Relaxed structures from a DFT study of Al on Ru's site at the coherent twin boundary on (10-11) in Ru (P63/mmc)

They can include metastable forms and reference structures, such as a clean host or a free molecule. Learned potentials proposed many of the starting structures, and made any amorphous part.

A guest at one site (AlRu251), relaxed in r2SCAN:
252
Lattice="0 -9.7272 0 9.465 4.8636 0 0 0 37.0777" pbc="T T T"
Ru 0.001 -4.652 0.804
Ru 5.407 -4.652 0.804
Ru 2.704 -4.61 0.819
Ru 8.111 -4.649 0.802
Ru 1.352 0.193 0.791
Ru 4.057 0.193 0.791
Ru 6.762 0.214 0.802
Al 2.704 -7.262 1.143
Ru 1.346 -2.402 1.147
Ru 4.063 -2.402 1.147
Ru 6.772 -2.405 1.146
Ru 9.449 -2.398 1.136
Ru 5.425 2.465 1.136
Ru 8.101 2.459 1.146
Ru 0 -0.917 2.847
Ru 5.408 -0.917 2.847
Ru 6.762 -5.767 2.854
Ru 1.352 -5.746 2.869
Ru 4.056 -5.746 2.869
Ru 2.704 -0.902 2.852
Ru 8.111 -0.904 2.854
Ru 1.353 -8.398 3.219
Ru 2.704 -3.539 3.193
Ru 5.412 -3.521 3.203
Ru 8.117 -3.527 3.197
Ru 4.056 1.329 3.219
Ru 6.756 1.337 3.197
Ru 9.461 1.343 3.203
Ru -0.001 -6.903 4.923
Ru 2.704 -6.903 4.918
Ru 5.409 -6.903 4.923
Ru 1.353 -2.041 4.923
Ru 4.056 -2.041 4.923
Ru 6.761 -2.037 4.923
Ru 8.112 2.826 4.923
Ru 0.006 -9.513 5.231
Ru 1.35 -4.651 5.25
Ru 4.058 -4.651 5.25
Ru 6.76 -4.658 5.242
Ru 2.704 0.196 5.235
Ru 5.403 0.214 5.231
Ru 8.113 0.205 5.242
Ru 1.352 -8.027 6.944
Ru -0.001 -3.168 6.942
Ru 2.704 -3.176 6.938
Ru 5.409 -3.168 6.942
Ru 8.112 -3.168 6.94
Ru 4.056 1.7 6.944
Ru 6.762 1.696 6.94
Ru 2.704 -5.758 7.325
Ru 5.41 -5.745 7.332
Ru 1.351 -0.876 7.336
Ru 4.058 -0.876 7.336
Ru 6.76 -0.88 7.333
Ru 9.463 -0.882 7.332
Ru 8.113 3.984 7.333
Ru 0.001 -9.18 9.217
Ru 1.352 -6.94 9.22
Ru 4.056 -6.94 9.22
Ru 1.352 -4.316 9.22
Ru 4.057 -4.316 9.22
Ru 6.761 -4.317 9.218
Ru 0 -2.075 9.217
Ru 2.704 -2.077 9.215
Ru 5.409 -2.075 9.217
Ru 8.113 -2.078 9.218
Ru 2.704 0.545 9.214
Ru 5.408 0.547 9.217
Ru 8.113 0.547 9.218
Ru 6.761 2.785 9.218
Ru 0 -5.747 11.105
Ru 2.704 -5.745 11.103
Ru 5.409 -5.747 11.105
Ru 1.353 -0.884 11.105
Ru 4.056 -0.884 11.105
Ru 6.761 -0.884 11.104
Ru 8.112 3.98 11.104
Ru 1.352 -8.033 11.496
Ru 0.001 -3.169 11.493
Ru 2.704 -3.168 11.494
Ru 5.408 -3.169 11.493
Ru 8.113 -3.169 11.495
Ru 4.057 1.694 11.496
Ru 6.761 1.695 11.495
Ru 0 -9.523 13.193
Ru 1.352 -4.66 13.195
Ru 4.056 -4.66 13.195
Ru 6.76 -4.66 13.194
Ru 2.704 0.204 13.193
Ru 5.409 0.204 13.193
Ru 8.113 0.204 13.194
Ru 0 -6.906 13.514
Ru 2.704 -6.906 13.514
Ru 5.408 -6.906 13.514
Ru 1.352 -2.042 13.514
Ru 4.057 -2.042 13.514
Ru 6.761 -2.042 13.514
Ru 8.113 2.821 13.514
Ru 1.352 -8.392 15.236
Ru 0 -3.529 15.235
Ru 2.704 -3.529 15.235
Ru 5.408 -3.529 15.235
Ru 8.113 -3.529 15.235
Ru 4.057 1.335 15.236
Ru 6.761 1.335 15.235
Ru 1.352 -5.771 15.582
Ru 4.057 -5.771 15.582
Ru 6.761 -5.771 15.582
Ru 0 -0.907 15.581
Ru 2.704 -0.907 15.581
Ru 5.408 -0.907 15.581
Ru 8.113 -0.907 15.582
Ru 0 -7.266 17.288
Ru 2.704 -7.266 17.288
Ru 1.352 -2.403 17.289
Ru 4.057 -2.403 17.289
Ru 6.761 -2.402 17.288
Ru 5.408 2.461 17.288
Ru 8.113 2.461 17.288
Ru 0 -4.647 17.63
Ru 2.704 -4.647 17.63
Ru 5.409 -4.647 17.63
Ru 8.113 -4.647 17.63
Ru 1.352 0.217 17.63
Ru 4.056 0.217 17.63
Ru 6.761 0.217 17.63
Ru 1.352 -6.138 19.343
Ru 4.057 -6.138 19.343
Ru 6.761 -6.138 19.343
Ru 0 -1.274 19.343
Ru 2.704 -1.274 19.343
Ru 5.408 -1.274 19.343
Ru 8.113 -1.274 19.343
Ru 0 -8.383 19.684
Ru 1.352 -3.519 19.684
Ru 4.056 -3.519 19.684
Ru 6.761 -3.519 19.684
Ru 2.704 1.345 19.684
Ru 5.408 1.345 19.684
Ru 8.113 1.345 19.684
Ru 0 -5.014 21.391
Ru 2.704 -5.014 21.391
Ru 5.409 -5.014 21.391
Ru 8.113 -5.014 21.391
Ru 1.352 -0.15 21.391
Ru 4.056 -0.15 21.391
Ru 6.761 -0.15 21.391
Ru 1.352 -7.256 21.738
Ru 4.056 -7.256 21.738
Ru 0 -2.393 21.738
Ru 2.704 -2.393 21.737
Ru 5.409 -2.393 21.738
Ru 8.113 -2.393 21.737
Ru 6.761 2.471 21.737
Ru 0 -8.743 23.458
Ru 1.352 -3.879 23.458
Ru 4.056 -3.879 23.458
Ru 6.761 -3.879 23.458
Ru 2.704 0.985 23.458
Ru 5.408 0.985 23.458
Ru 8.113 0.985 23.458
Ru 0 -6.126 23.779
Ru 2.704 -6.125 23.778
Ru 5.409 -6.126 23.779
Ru 1.352 -1.262 23.779
Ru 4.056 -1.262 23.779
Ru 6.761 -1.261 23.778
Ru 8.113 3.602 23.778
Ru 1.353 -7.616 25.478
Ru 4.056 -7.616 25.478
Ru -0.001 -2.753 25.477
Ru 2.704 -2.752 25.478
Ru 5.409 -2.753 25.477
Ru 8.113 -2.752 25.478
Ru 6.76 2.111 25.478
Ru 1.352 -5.037 25.868
Ru 4.056 -5.037 25.868
Ru 6.761 -5.038 25.868
Ru 0 -0.175 25.869
Ru 2.704 -0.174 25.868
Ru 5.408 -0.175 25.869
Ru 8.112 -0.174 25.868
Ru 1.352 -8.708 27.754
Ru -0.001 -6.468 27.756
Ru 2.704 -6.467 27.754
Ru 5.409 -6.468 27.756
Ru 0 -3.844 27.755
Ru 2.704 -3.844 27.755
Ru 5.408 -3.844 27.755
Ru 8.112 -3.844 27.754
Ru 1.353 -1.605 27.754
Ru 4.056 -1.605 27.754
Ru 6.761 -1.604 27.754
Ru 4.057 1.019 27.754
Ru 6.761 1.02 27.754
Ru 8.113 3.26 27.754
Ru 1.352 -5.039 29.641
Ru 4.057 -5.039 29.641
Ru 6.761 -5.039 29.641
Ru 0 -0.173 29.642
Ru 2.704 -0.176 29.641
Ru 5.408 -0.173 29.642
Ru 8.113 -0.176 29.641
Ru 1.351 -7.617 30.031
Ru 4.057 -7.617 30.031
Ru 0.001 -2.755 30.034
Ru 2.704 -2.755 30.031
Ru 5.408 -2.755 30.034
Ru 8.112 -2.751 30.03
Ru 6.761 2.112 30.03
Ru -0.001 -6.127 31.732
Ru 2.704 -6.129 31.73
Ru 5.409 -6.127 31.732
Ru 1.352 -1.265 31.728
Ru 4.056 -1.265 31.728
Ru 6.761 -1.265 31.732
Ru 8.112 3.599 31.732
Ru 1.352 -3.884 32.048
Ru 4.057 -3.884 32.048
Ru 6.759 -3.88 32.052
Ru 9.463 -3.882 32.051
Ru 2.704 0.989 32.054
Ru 5.411 0.982 32.051
Ru 8.115 0.984 32.052
Ru 1.352 -7.264 33.768
Ru 4.057 -7.264 33.768
Ru 0 -2.39 33.777
Ru 2.704 -2.395 33.772
Ru 5.409 -2.39 33.777
Ru 8.111 -2.395 33.771
Ru 6.762 2.469 33.771
Ru 0.01 -5.024 34.127
Ru 2.704 -5.007 34.128
Ru 5.399 -5.024 34.127
Ru 8.115 -5.012 34.118
Ru 1.346 -0.159 34.112
Ru 4.063 -0.159 34.112
Ru 6.759 -0.149 34.118
Ru 0.002 -8.384 35.829
Ru 1.351 -3.519 35.828
Ru 4.057 -3.519 35.828
Ru 6.762 -3.521 35.825
Ru 2.704 1.317 35.809
Ru 5.406 1.344 35.829
Ru 8.112 1.342 35.825
Ru 1.337 -6.138 36.156
Ru 4.071 -6.138 36.156
Ru 6.758 -6.141 36.166
Ru 2.704 -1.263 36.175
Ru 5.411 -1.28 36.162
Ru 8.116 -1.278 36.166
Ru 9.463 3.583 36.162

A guest at one site (AlRu251), relaxed in r2SCAN:
252
Lattice="0 -9.7272 0 9.465 4.8636 0 0 0 37.0777" pbc="T T T"
Ru 8.098 -4.652 0.813
Ru 2.71 -4.648 0.802
Ru 5.42 -4.645 0.804
Al 1.352 0.213 0.805
Ru 4.071 0.211 0.813
Ru 6.749 0.218 0.804
Ru 9.459 0.216 0.802
Ru 1.352 -2.438 1.129
Ru 4.055 -2.399 1.146
Ru 6.76 -2.401 1.147
Ru 5.409 2.463 1.147
Ru 8.114 2.465 1.146
Ru 0 -7.243 1.159
Ru 2.705 -7.243 1.159
Ru 1.352 -5.782 2.845
Ru 4.059 -5.766 2.859
Ru 6.763 -5.768 2.854
Ru 2.719 -0.909 2.865
Ru 5.407 -0.905 2.854
Ru 8.111 -0.902 2.859
Ru 9.45 3.955 2.865
Ru 1.352 -8.365 3.218
Ru 0 -3.529 3.198
Ru 2.705 -3.529 3.198
Ru 5.41 -3.526 3.201
Ru 8.116 -3.529 3.197
Ru 4.053 1.334 3.197
Ru 6.759 1.337 3.201
Ru 2.711 -6.898 4.928
Ru 5.405 -6.908 4.922
Ru 1.352 -2.051 4.913
Ru 4.046 -2.033 4.913
Ru 6.764 -2.044 4.922
Ru 9.458 -2.034 4.928
Ru 8.123 2.831 4.913
Ru 0.001 -9.516 5.246
Ru 1.352 -4.659 5.242
Ru 4.057 -4.662 5.237
Ru 6.759 -4.659 5.243
Ru 2.704 0.211 5.246
Ru 5.41 0.205 5.243
Ru 8.112 0.201 5.237
Ru 1.352 -8.035 6.939
Ru -0.001 -3.164 6.944
Ru 2.705 -3.164 6.944
Ru 5.406 -3.168 6.939
Ru 8.111 -3.168 6.941
Ru 4.058 1.696 6.941
Ru 6.763 1.695 6.939
Ru 0 -5.743 7.334
Ru 2.704 -5.743 7.334
Ru 5.409 -5.745 7.331
Ru 1.352 -0.88 7.335
Ru 4.057 -0.885 7.329
Ru 6.76 -0.881 7.331
Ru 8.112 3.979 7.329
Ru 0 -9.179 9.219
Ru 1.352 -6.939 9.217
Ru 4.056 -6.94 9.217
Ru 1.352 -4.315 9.219
Ru 4.056 -4.315 9.214
Ru 6.761 -4.317 9.221
Ru -0.001 -2.076 9.219
Ru 2.705 -2.076 9.219
Ru 5.41 -2.076 9.217
Ru 8.113 -2.077 9.217
Ru 2.704 0.548 9.219
Ru 5.409 0.546 9.221
Ru 8.113 0.548 9.214
Ru 6.759 2.787 9.217
Ru 0 -5.747 11.106
Ru 2.704 -5.747 11.106
Ru 5.409 -5.748 11.105
Ru 1.352 -0.883 11.104
Ru 4.057 -0.881 11.103
Ru 6.76 -0.884 11.105
Ru 8.112 3.982 11.103
Ru 1.352 -8.032 11.494
Ru 0 -3.168 11.495
Ru 2.704 -3.168 11.495
Ru 5.408 -3.17 11.494
Ru 8.113 -3.167 11.495
Ru 4.057 1.696 11.495
Ru 6.761 1.694 11.494
Ru 0 -9.523 13.194
Ru 1.352 -4.659 13.194
Ru 4.056 -4.658 13.193
Ru 6.76 -4.659 13.194
Ru 2.704 0.205 13.194
Ru 5.409 0.204 13.194
Ru 8.113 0.205 13.193
Ru 0 -6.905 13.514
Ru 2.704 -6.905 13.514
Ru 5.409 -6.906 13.514
Ru 1.352 -2.042 13.514
Ru 4.057 -2.042 13.514
Ru 6.761 -2.042 13.514
Ru 8.113 2.822 13.514
Ru 1.352 -8.392 15.235
Ru 0 -3.528 15.235
Ru 2.704 -3.528 15.235
Ru 5.409 -3.528 15.235
Ru 8.113 -3.528 15.235
Ru 4.056 1.336 15.235
Ru 6.761 1.335 15.235
Ru 1.352 -5.77 15.582
Ru 4.057 -5.77 15.581
Ru 6.761 -5.77 15.582
Ru 0 -0.907 15.581
Ru 2.704 -0.907 15.581
Ru 5.409 -0.907 15.582
Ru 8.113 -0.907 15.581
Ru 0 -7.266 17.288
Ru 2.704 -7.266 17.288
Ru 1.352 -2.402 17.288
Ru 4.056 -2.402 17.288
Ru 6.761 -2.402 17.288
Ru 5.409 2.461 17.288
Ru 8.113 2.462 17.288
Ru 0 -4.647 17.629
Ru 2.704 -4.647 17.629
Ru 5.408 -4.647 17.629
Ru 8.113 -4.647 17.63
Ru 1.352 0.217 17.63
Ru 4.056 0.217 17.63
Ru 6.761 0.217 17.629
Ru 1.352 -6.137 19.343
Ru 4.056 -6.137 19.343
Ru 6.761 -6.137 19.343
Ru 0 -1.274 19.343
Ru 2.704 -1.274 19.343
Ru 5.409 -1.274 19.343
Ru 8.113 -1.274 19.343
Ru 0 -8.382 19.684
Ru 1.352 -3.518 19.684
Ru 4.056 -3.519 19.684
Ru 6.761 -3.518 19.684
Ru 2.704 1.345 19.684
Ru 5.409 1.345 19.684
Ru 8.113 1.345 19.684
Ru 0 -5.014 21.391
Ru 2.704 -5.014 21.391
Ru 5.409 -5.014 21.391
Ru 8.113 -5.014 21.391
Ru 1.352 -0.15 21.391
Ru 4.056 -0.15 21.391
Ru 6.761 -0.15 21.391
Ru 1.352 -7.256 21.738
Ru 4.056 -7.256 21.737
Ru 0 -2.392 21.737
Ru 2.704 -2.392 21.737
Ru 5.409 -2.392 21.737
Ru 8.113 -2.393 21.737
Ru 6.761 2.471 21.737
Ru 0 -8.742 23.458
Ru 1.352 -3.879 23.458
Ru 4.056 -3.879 23.458
Ru 6.761 -3.879 23.458
Ru 2.704 0.985 23.458
Ru 5.409 0.985 23.458
Ru 8.113 0.985 23.458
Ru 0 -6.125 23.778
Ru 2.704 -6.125 23.778
Ru 5.408 -6.125 23.779
Ru 1.352 -1.262 23.779
Ru 4.057 -1.262 23.779
Ru 6.761 -1.261 23.779
Ru 8.113 3.602 23.779
Ru 1.352 -7.615 25.478
Ru 4.056 -7.616 25.478
Ru 0 -2.752 25.478
Ru 2.705 -2.752 25.478
Ru 5.409 -2.752 25.478
Ru 8.113 -2.753 25.478
Ru 6.761 2.112 25.478
Ru 1.352 -5.037 25.868
Ru 4.056 -5.038 25.869
Ru 6.76 -5.038 25.868
Ru 0 -0.174 25.868
Ru 2.704 -0.174 25.868
Ru 5.409 -0.174 25.868
Ru 8.113 -0.175 25.869
Ru 1.352 -8.708 27.755
Ru 2.705 -6.468 27.756
Ru 5.408 -6.467 27.755
Ru 0 -3.844 27.754
Ru 2.704 -3.844 27.754
Ru 5.408 -3.844 27.754
Ru 8.112 -3.845 27.755
Ru 1.352 -1.603 27.755
Ru 4.056 -1.605 27.752
Ru 6.761 -1.604 27.755
Ru 9.464 -1.604 27.756
Ru 4.057 1.018 27.755
Ru 6.761 1.02 27.754
Ru 8.113 3.259 27.752
Ru 1.352 -5.039 29.643
Ru 4.056 -5.04 29.642
Ru 6.76 -5.038 29.64
Ru 0 -0.175 29.64
Ru 2.704 -0.175 29.64
Ru 5.409 -0.174 29.64
Ru 8.113 -0.176 29.642
Ru 1.352 -7.616 30.032
Ru 4.056 -7.618 30.031
Ru 0 -2.753 30.032
Ru 2.704 -2.753 30.032
Ru 5.41 -2.755 30.032
Ru 8.113 -2.754 30.031
Ru 6.759 2.109 30.032
Ru 2.706 -6.131 31.727
Ru 5.407 -6.128 31.73
Ru 1.352 -1.257 31.736
Ru 4.058 -1.266 31.731
Ru 6.762 -1.265 31.73
Ru 9.463 -1.267 31.727
Ru 8.111 3.598 31.731
Ru -0.001 -8.749 32.049
Ru 4.057 -3.882 32.05
Ru 2.705 0.978 32.049
Ru 8.113 0.981 32.05
Ru 1.352 -3.874 32.054
Ru 6.761 -3.881 32.052
Ru 5.409 0.982 32.052
Ru 4.05 -7.268 33.783
Ru 1.352 -7.248 33.779
Ru 2.706 -2.401 33.763
Ru 5.407 -2.394 33.772
Ru 8.119 -2.404 33.783
Ru 6.762 2.469 33.772
Ru 9.463 2.463 33.763
Ru 0 -5.016 34.118
Ru 2.704 -5.016 34.118
Ru 5.409 -5.019 34.117
Ru 8.113 -5.018 34.117
Ru 1.352 -0.155 34.121
Ru 4.057 -0.154 34.117
Ru 6.76 -0.156 34.117
Ru -0.001 -8.378 35.806
Ru 1.352 -3.511 35.834
Ru 4.06 -3.527 35.824
Ru 6.767 -3.522 35.828
Ru 2.705 1.349 35.806
Ru 5.403 1.342 35.828
Ru 8.109 1.337 35.824
Ru 1.352 -6.144 36.169
Ru 4.056 -6.128 36.173
Ru 6.759 -6.143 36.167
Ru 0 -1.302 36.152
Ru 2.704 -1.302 36.152
Ru 5.411 -1.279 36.167
Ru 8.113 -1.265 36.173
